Relaxed structures: P4/mmm FePt(001) on R-3m CuCrO2(1-102)

5 cells of FePt(001) on 2 of CuCrO2(1-102), with [2-10] along [11-20]; the film is strained by −2.2% and −2.6% in the plane and +2.7% along its normal. The learned potential PET-MAD placed the film on the substrate, for up to three pairs of terminations. DFT then relaxed up to 6 Å on each side of the interface, with the rest of the substrate held and the rest of the film rigid, and the same atoms of each slab alone.

The interface (16 Cr, 16 Cu, 20 Fe, 32 O and 20 Pt atoms), relaxed in r2SCAN+rVV10:
104
Lattice="5.9385 0 0 0 5.962 0 0 0 48" pbc="T T F"
O 0.002 3.904 7.377
O 2.971 3.904 7.377
Cu 0.001 5.671 7.947
Cu 2.971 5.671 7.947
Cr 1.486 2.896 7.965
Cr 4.455 2.896 7.965
O 2.968 1.534 8.341
O 5.937 1.534 8.341
O 1.485 3.154 9.882
O 4.454 3.154 9.882
Cr 2.968 1.928 10.323
Cr 5.938 1.928 10.323
Cu 1.486 4.929 10.375
Cu 4.455 4.929 10.375
O 1.484 0.74 10.857
O 4.453 0.74 10.857
O 0 2.414 12.268
O 2.969 2.414 12.268
Cr 1.485 1.199 12.782
Cr 4.454 1.199 12.782
Cu 0 4.18 12.782
Cu 2.969 4.18 12.782
O 0 5.946 13.297
O 2.969 5.946 13.297
O 1.485 1.718 14.699
O 4.454 1.718 14.699
Cr 0 0.502 15.214
Cr 2.969 0.502 15.214
Cu 1.485 3.484 15.214
Cu 4.454 3.484 15.214
O 1.485 5.25 15.729
O 4.454 5.25 15.729
O 0 1.021 17.131
O 2.969 1.021 17.131
Cu 0 2.787 17.646
Cu 2.969 2.787 17.646
Cr 1.485 5.768 17.646
Cr 4.454 5.768 17.646
O 0 4.553 18.16
O 2.969 4.553 18.16
O 1.485 0.324 19.563
O 4.454 0.324 19.563
Cu 1.485 2.09 20.078
Cu 4.454 2.09 20.078
Cr 0 5.071 20.078
Cr 2.969 5.071 20.078
O 1.486 3.856 20.577
O 4.454 3.855 20.587
O 0.001 5.576 21.994
O 2.971 5.58 21.994
Cu 0.016 1.379 22.51
Cu 2.961 1.387 22.507
Cr 1.487 4.356 22.5
Cr 4.451 4.362 22.504
O 0.004 3.143 23.016
O 2.971 3.147 23.033
O 1.49 4.907 24.373
O 4.464 4.904 24.398
Cr 0.012 3.708 24.925
Cu 1.438 0.72 24.953
Cr 2.986 3.725 24.975
Cu 4.454 0.661 25.099
O 4.486 2.49 25.439
O 1.534 2.525 25.569
Fe 2.3 1.438 27.241
Fe 0.052 0.095 27.293
Fe 4.729 2.892 27.303
Fe 1.252 3.895 27.322
Fe 3.534 5.132 27.304
Pt 4.158 0.916 29.091
Pt 0.581 2.085 29.113
Pt 2.963 3.289 29.186
Pt 5.345 4.48 29.224
Pt 1.783 5.68 29.2
Fe 5.932 0.334 31.082
Fe 2.376 1.505 31.069
Fe 4.754 2.674 31.083
Fe 1.183 3.869 31.085
Fe 3.571 5.095 31.081
Pt 4.158 0.905 32.983
Pt 0.595 2.097 32.983
Pt 2.971 3.289 32.983
Pt 5.346 4.482 32.983
Pt 1.783 5.674 32.983
Fe 0.002 0.308 34.887
Fe 2.377 1.501 34.887
Fe 4.752 2.693 34.887
Fe 1.189 3.886 34.887
Fe 3.565 5.078 34.887
Pt 4.158 0.905 36.791
Pt 0.595 2.097 36.791
Pt 2.971 3.289 36.791
Pt 5.346 4.482 36.791
Pt 1.783 5.674 36.791
Fe 0.002 0.308 38.696
Fe 2.377 1.501 38.696
Fe 4.752 2.693 38.696
Fe 1.189 3.886 38.696
Fe 3.565 5.078 38.696
Pt 4.158 0.905 40.599
Pt 0.595 2.097 40.599
Pt 2.971 3.289 40.599
Pt 5.346 4.482 40.599
Pt 1.783 5.674 40.599

The strained slab of P4/mmm FePt(001) alone (20 Fe and 20 Pt atoms), relaxed in r2SCAN+rVV10:
40
Lattice="5.9385 0 0 0 5.962 0 0 0 26.88" pbc="T T F"
Fe 0.55 0.48 6.787
Fe 2.926 1.672 6.787
Fe 5.301 2.865 6.787
Fe 1.738 4.057 6.787
Fe 4.114 5.25 6.787
Pt 4.707 1.076 8.665
Pt 1.144 2.269 8.665
Pt 3.519 3.461 8.665
Pt 5.895 4.654 8.665
Pt 2.332 5.846 8.665
Fe 0.55 0.48 10.586
Fe 2.926 1.673 10.586
Fe 5.301 2.865 10.586
Fe 1.738 4.058 10.586
Fe 4.114 5.25 10.586
Pt 4.707 1.077 12.488
Pt 1.144 2.269 12.488
Pt 3.519 3.461 12.488
Pt 5.895 4.654 12.488
Pt 2.332 5.846 12.488
Fe 0.55 0.48 14.392
Fe 2.926 1.673 14.392
Fe 5.301 2.865 14.392
Fe 1.738 4.058 14.392
Fe 4.113 5.25 14.392
Pt 4.707 1.077 16.296
Pt 1.144 2.269 16.296
Pt 3.519 3.461 16.296
Pt 5.895 4.654 16.296
Pt 2.332 5.846 16.296
Fe 0.55 0.48 18.2
Fe 2.926 1.673 18.2
Fe 5.301 2.865 18.2
Fe 1.738 4.058 18.2
Fe 4.113 5.25 18.2
Pt 4.707 1.077 20.104
Pt 1.144 2.269 20.104
Pt 3.519 3.461 20.104
Pt 5.895 4.654 20.104
Pt 2.332 5.846 20.104

The interface (16 Cr, 16 Cu, 20 Fe, 32 O and 20 Pt atoms), relaxed in r2SCAN+rVV10:
104
Lattice="5.9385 0 0 0 5.962 0 0 0 48" pbc="T T F"
O 0.002 3.904 7.266
O 2.971 3.904 7.266
Cu 0.001 5.671 7.836
Cu 2.971 5.671 7.836
Cr 1.486 2.896 7.854
Cr 4.455 2.896 7.854
O 2.968 1.534 8.23
O 5.937 1.534 8.23
O 1.485 3.154 9.771
O 4.454 3.154 9.771
Cr 2.968 1.928 10.212
Cr 5.938 1.928 10.212
Cu 1.486 4.929 10.264
Cu 4.455 4.929 10.264
O 1.484 0.74 10.745
O 4.453 0.74 10.745
O 0 2.414 12.157
O 2.969 2.414 12.157
Cr 1.485 1.199 12.671
Cr 4.454 1.199 12.671
Cu 0 4.18 12.671
Cu 2.969 4.18 12.671
O 0 5.946 13.186
O 2.969 5.946 13.186
O 1.485 1.718 14.588
O 4.454 1.718 14.588
Cr 0 0.502 15.103
Cr 2.969 0.502 15.103
Cu 1.485 3.484 15.103
Cu 4.454 3.484 15.103
O 1.485 5.25 15.618
O 4.454 5.25 15.618
O 0 1.021 17.02
O 2.969 1.021 17.02
Cu 0 2.787 17.535
Cu 2.969 2.787 17.535
Cr 1.485 5.768 17.535
Cr 4.454 5.768 17.535
O 0 4.553 18.049
O 2.969 4.553 18.049
O 1.485 0.324 19.452
O 4.454 0.324 19.452
Cu 1.485 2.09 19.966
Cu 4.454 2.09 19.966
Cr 0 5.071 19.966
Cr 2.969 5.071 19.966
O 1.483 3.859 20.472
O 4.453 3.859 20.467
O 2.963 5.563 21.889
O 5.933 5.564 21.89
Cu 0.015 1.376 22.325
Cu 2.939 1.376 22.324
Cr 1.48 4.35 22.399
Cr 4.444 4.351 22.392
O 2.957 3.123 22.864
O 5.934 3.126 22.864
O 4.441 4.742 24.31
O 1.481 4.751 24.334
Cr 2.983 3.487 24.798
Cr 5.915 3.493 24.779
Cu 1.459 0.524 24.925
O 4.458 2.248 25.108
O 1.466 2.331 25.183
Cu 4.249 0.317 25.415
Pt 4.791 2.002 27.335
Pt 1.267 3.159 27.336
Pt 3.633 4.383 27.316
Pt 0.058 5.555 27.289
Pt 2.43 0.749 27.41
Fe 4.254 0.229 29.193
Fe 0.605 1.399 29.179
Fe 3.054 2.569 29.196
Fe 5.442 3.77 29.174
Fe 1.825 4.91 29.166
Pt 2.434 0.782 31.082
Pt 4.812 1.982 31.123
Pt 1.255 3.167 31.113
Pt 3.63 4.367 31.073
Pt 0.066 5.555 31.099
Fe 4.219 0.188 32.996
Fe 0.656 1.38 32.996
Fe 3.032 2.573 32.996
Fe 5.407 3.765 32.996
Fe 1.844 4.957 32.996
Pt 2.438 0.784 34.9
Pt 4.813 1.976 34.9
Pt 1.25 3.169 34.9
Pt 3.626 4.361 34.9
Pt 0.062 5.554 34.9
Fe 4.219 0.188 36.804
Fe 0.656 1.38 36.804
Fe 3.032 2.573 36.804
Fe 5.407 3.765 36.804
Fe 1.844 4.957 36.804
Pt 2.438 0.784 38.709
Pt 4.813 1.976 38.709
Pt 1.25 3.169 38.709
Pt 3.626 4.361 38.709
Pt 0.062 5.554 38.709
Fe 4.219 0.188 40.612
Fe 0.656 1.38 40.612
Fe 3.032 2.573 40.612
Fe 5.407 3.765 40.612
Fe 1.844 4.957 40.612

The strained slab of P4/mmm FePt(001) alone (20 Fe and 20 Pt atoms), relaxed in r2SCAN+rVV10:
40
Lattice="5.9385 0 0 0 5.962 0 0 0 26.88" pbc="T T F"
Pt 2.389 0.74 6.841
Pt 4.765 1.932 6.841
Pt 1.202 3.125 6.841
Pt 3.577 4.317 6.841
Pt 0.014 5.51 6.841
Fe 4.171 0.144 8.663
Fe 0.608 1.336 8.663
Fe 2.983 2.529 8.663
Fe 5.359 3.721 8.663
Fe 1.796 4.913 8.663
Pt 2.389 0.74 10.588
Pt 4.765 1.932 10.588
Pt 1.202 3.125 10.588
Pt 3.577 4.317 10.588
Pt 0.014 5.51 10.588
Fe 4.171 0.144 12.488
Fe 0.608 1.336 12.488
Fe 2.983 2.529 12.488
Fe 5.359 3.721 12.488
Fe 1.796 4.913 12.488
Pt 2.39 0.74 14.392
Pt 4.765 1.932 14.392
Pt 1.202 3.125 14.392
Pt 3.577 4.317 14.392
Pt 0.014 5.51 14.392
Fe 4.171 0.144 16.296
Fe 0.608 1.336 16.296
Fe 2.983 2.529 16.296
Fe 5.359 3.721 16.296
Fe 1.796 4.913 16.296
Pt 2.39 0.74 18.2
Pt 4.765 1.932 18.2
Pt 1.202 3.125 18.2
Pt 3.577 4.317 18.2
Pt 0.014 5.51 18.2
Fe 4.171 0.144 20.104
Fe 0.608 1.336 20.104
Fe 2.983 2.529 20.104
Fe 5.359 3.721 20.104
Fe 1.796 4.913 20.104
